Relaxed structures: P-3m1 SrMg2N2(0001) on P63/mmc BaAgSb(0001)

7 cells of SrMg2N2(0001) on 4 of BaAgSb(0001), with [1-540] along [11-20]; the film is strained by +1.6% and +1.6% in the plane and −0.8% along its normal. The learned potential PET-MAD placed the film on the substrate, for up to three pairs of terminations. DFT then relaxed up to 6 Å on each side of the interface, with the rest of the substrate held and the rest of the film rigid, and the same atoms of each slab alone.

The interface (20 Ag, 20 Ba, 42 Mg, 42 N, 20 Sb and 21 Sr atoms), relaxed in r2SCAN+rVV10:
165
Lattice="-9.6881 0 0 4.8441 -8.3902 0 0 0 56" pbc="T T F"
Ba 2.304 -4.26 7.596
Ba -0.118 -0.065 7.596
Ag -2.358 -6.955 9.422
Sb -4.843 -5.591 9.382
Ag -4.78 -2.76 9.422
Sb -7.264 -1.396 9.382
Sb 0.01 -5.586 9.622
Sb -2.412 -1.391 9.622
Ag 2.377 -7.018 9.663
Ag -0.045 -2.823 9.663
Ba -4.822 -8.376 11.842
Ba -7.244 -4.181 11.842
Ba -2.451 -4.209 11.788
Ba -4.873 -0.013 11.788
Sb -2.422 -6.992 14.129
Sb 2.422 -6.992 14.129
Ag -4.844 -5.593 14.129
Ag 0 -5.593 14.129
Sb -4.844 -2.797 14.129
Sb 0 -2.797 14.129
Ag -7.266 -1.398 14.129
Ag -2.422 -1.398 14.129
Ba -2.422 -4.195 16.431
Ba 2.422 -4.195 16.431
Ba -4.844 0 16.431
Ba 0 0 16.431
Ag -2.422 -6.992 18.733
Ag 2.422 -6.992 18.733
Sb -4.844 -5.593 18.733
Sb 0 -5.593 18.733
Ag -4.844 -2.797 18.733
Ag 0 -2.797 18.733
Sb -7.266 -1.398 18.733
Sb -2.422 -1.398 18.733
Ba -2.422 -4.195 21.035
Ba 2.422 -4.195 21.035
Ba -4.844 0 21.035
Ba 0 0 21.035
Sb -2.422 -6.992 23.337
Sb 2.422 -6.992 23.337
Ag -4.844 -5.593 23.337
Ag 0 -5.593 23.337
Sb -4.844 -2.797 23.337
Sb 0 -2.797 23.337
Ag -7.266 -1.398 23.337
Ag -2.422 -1.398 23.337
Ba -4.828 -8.387 25.642
Ba 0.019 -8.323 25.636
Ba -2.375 -4.219 25.606
Ba 2.305 -4.256 25.697
Ag -4.9 -2.789 27.551
Sb -4.921 -5.614 27.727
Sb -2.315 -1.362 27.723
Sb -7.324 -1.437 27.909
Ag -2.521 -7.05 28.076
Sb -0.055 -5.62 28.162
Ag 0.001 -2.833 28.178
Ag 2.474 -6.944 28.402
Ba -2.887 -4.046 29.802
Ba -4.761 -0.312 29.82
Mg -5.693 -5.21 30.66
Mg -1.852 -0.701 30.77
Mg -4.574 -7.63 30.86
Mg 1.382 -5.301 30.949
Mg -7.538 -1.836 30.938
N 2.879 -7.022 31.154
Mg -1.758 -6.537 31.328
Mg -0.672 -3 31.408
N 0.235 -1.183 31.602
N -3.761 -5.966 31.674
N -6.845 -3.775 31.653
N -2.698 -2.325 31.766
N -6.115 -0.119 31.921
N -0.405 -4.997 31.992
Sr -5.079 -2.224 33.016
Sr 0.296 -7.056 33.537
Sr -5.825 -5.812 33.517
Sr -2.474 -4.517 33.502
Sr -3.132 -8.28 33.588
Sr 1.169 -3.493 33.656
Sr -1.685 -0.999 33.717
N -5.182 -7.77 35.303
N -1.708 -6.61 35.279
N 1.764 -5.391 35.277
N -4.479 -4.211 35.27
N -1.027 -2.97 35.296
N -7.28 -1.808 35.308
N -3.766 -0.579 35.282
Mg -3.772 -6.192 35.849
Mg -0.357 -5.004 35.836
Mg -6.493 -3.756 35.836
Mg -3.16 -2.593 35.836
Mg -5.852 -0.26 35.813
Mg 2.431 -7.358 35.873
Mg 0.372 -1.411 35.893
Mg -5.173 -7.79 37.486
Mg -1.713 -6.591 37.486
Mg 1.747 -5.393 37.486
Mg -4.481 -4.194 37.486
Mg -1.021 -2.996 37.486
Mg -7.249 -1.797 37.486
Mg -3.789 -0.598 37.486
N 2.439 -7.391 38.047
N -3.789 -6.192 38.047
N -0.329 -4.993 38.047
N -6.557 -3.795 38.047
N -3.097 -2.596 38.047
N 0.363 -1.398 38.047
N -5.865 -0.199 38.047
Sr -3.097 -8.19 39.812
Sr 0.363 -6.991 39.812
Sr -5.865 -5.792 39.812
Sr -2.405 -4.594 39.812
Sr 1.055 -3.395 39.812
Sr -5.173 -2.197 39.812
Sr -1.713 -0.998 39.812
N -5.171 -7.789 41.577
N -1.711 -6.59 41.577
N 1.749 -5.391 41.577
N -4.479 -4.193 41.577
N -1.019 -2.994 41.577
N -7.247 -1.796 41.577
N -3.787 -0.597 41.577
Mg 2.441 -7.39 42.137
Mg -3.788 -6.191 42.137
Mg -0.328 -4.993 42.137
Mg -6.556 -3.794 42.137
Mg -3.096 -2.596 42.137
Mg 0.365 -1.397 42.137
Mg -5.864 -0.198 42.137
Mg -5.173 -7.79 43.769
Mg -1.713 -6.591 43.769
Mg 1.747 -5.393 43.769
Mg -4.481 -4.194 43.769
Mg -1.021 -2.996 43.769
Mg -7.249 -1.797 43.769
Mg -3.789 -0.598 43.769
N 2.442 -7.391 44.321
N -3.786 -6.192 44.321
N -0.326 -4.994 44.321
N -6.555 -3.795 44.321
N -3.095 -2.596 44.321
N 0.365 -1.398 44.321
N -5.863 -0.199 44.321
Sr -3.087 -8.185 46.091
Sr 0.373 -6.986 46.091
Sr -5.855 -5.787 46.091
Sr -2.395 -4.589 46.091
Sr 1.065 -3.39 46.091
Sr -5.163 -2.192 46.091
Sr -1.703 -0.993 46.091
N -5.168 -7.79 47.849
N -1.709 -6.591 47.849
N 1.752 -5.393 47.849
N -4.476 -4.194 47.849
N -1.017 -2.996 47.849
N -7.244 -1.797 47.849
N -3.784 -0.598 47.849
Mg 2.443 -7.39 48.421
Mg -3.785 -6.191 48.421
Mg -0.325 -4.992 48.421
Mg -6.553 -3.794 48.421
Mg -3.093 -2.595 48.421
Mg 0.367 -1.397 48.421
Mg -5.861 -0.198 48.421

The strained slab of P-3m1 SrMg2N2(0001) alone (42 Mg, 42 N and 21 Sr atoms), relaxed in r2SCAN+rVV10:
105
Lattice="-9.6881 0 0 4.8441 -8.3902 0 0 0 30.24" pbc="T T F"
Mg 4.499 -7.793 6.512
Mg -1.729 -6.595 6.512
Mg 1.731 -5.396 6.512
Mg -4.497 -4.197 6.512
Mg -1.037 -2.999 6.512
Mg -7.266 -1.8 6.512
Mg -3.805 -0.602 6.512
N 2.423 -7.394 7.093
N -3.805 -6.195 7.093
N -0.346 -4.997 7.093
N -6.574 -3.798 7.093
N -3.114 -2.599 7.093
N 0.346 -1.401 7.093
N -5.882 -0.202 7.093
Sr -3.113 -8.192 8.837
Sr 0.347 -6.994 8.837
Sr -5.881 -5.795 8.837
Sr -2.421 -4.597 8.837
Sr 1.039 -3.398 8.837
Sr -5.189 -2.199 8.837
Sr -1.729 -1.001 8.837
N 4.5 -7.793 10.599
N -1.728 -6.594 10.599
N 1.732 -5.395 10.599
N -4.496 -4.197 10.599
N -1.036 -2.998 10.599
N -7.264 -1.8 10.599
N -3.804 -0.601 10.599
Mg 2.424 -7.393 11.159
Mg -3.804 -6.194 11.159
Mg -0.344 -4.996 11.159
Mg -6.572 -3.797 11.159
Mg -3.112 -2.599 11.159
Mg 0.348 -1.4 11.159
Mg -5.88 -0.201 11.159
Mg -5.188 -7.792 12.794
Mg -1.728 -6.594 12.794
Mg 1.732 -5.395 12.794
Mg -4.496 -4.197 12.794
Mg -1.036 -2.998 12.794
Mg -7.264 -1.799 12.794
Mg -3.804 -0.601 12.794
N 2.424 -7.393 13.356
N -3.804 -6.194 13.356
N -0.344 -4.996 13.356
N -6.572 -3.797 13.356
N -3.112 -2.599 13.356
N 0.348 -1.4 13.356
N -5.88 -0.201 13.356
Sr -3.112 -8.192 15.12
Sr 0.348 -6.993 15.12
Sr -5.88 -5.795 15.12
Sr -2.42 -4.596 15.12
Sr 1.04 -3.398 15.12
Sr -5.188 -2.199 15.12
Sr -1.728 -1 15.12
N -5.187 -7.791 16.886
N -1.727 -6.593 16.886
N 1.734 -5.394 16.886
N -4.495 -4.195 16.886
N -1.035 -2.997 16.886
N -7.263 -1.798 16.886
N -3.803 -0.6 16.886
Mg 2.425 -7.392 17.446
Mg -3.803 -6.194 17.446
Mg -0.343 -4.995 17.446
Mg -6.571 -3.797 17.446
Mg -3.111 -2.598 17.446
Mg 0.349 -1.399 17.446
Mg -5.879 -0.201 17.446
Mg -5.188 -7.792 19.078
Mg -1.728 -6.594 19.078
Mg 1.732 -5.395 19.078
Mg -4.496 -4.197 19.078
Mg -1.036 -2.998 19.078
Mg -7.264 -1.799 19.078
Mg -3.804 -0.601 19.078
N 2.426 -7.393 19.629
N -3.802 -6.195 19.629
N -0.342 -4.996 19.629
N -6.57 -3.797 19.629
N -3.11 -2.599 19.629
N 0.35 -1.4 19.629
N -5.878 -0.202 19.629
Sr -3.102 -8.187 21.399
Sr 0.358 -6.988 21.399
Sr -5.87 -5.79 21.399
Sr -2.41 -4.591 21.399
Sr 1.05 -3.393 21.399
Sr -5.178 -2.194 21.399
Sr -1.718 -0.995 21.399
N -5.184 -7.792 23.158
N -1.724 -6.594 23.158
N 1.736 -5.395 23.158
N -4.492 -4.197 23.158
N -1.032 -2.998 23.158
N -7.26 -1.799 23.158
N -3.8 -0.601 23.158
Mg 2.428 -7.392 23.73
Mg -3.8 -6.193 23.73
Mg -0.34 -4.995 23.73
Mg -6.568 -3.796 23.73
Mg -3.108 -2.598 23.73
Mg 0.352 -1.399 23.73
Mg -5.876 -0.2 23.73
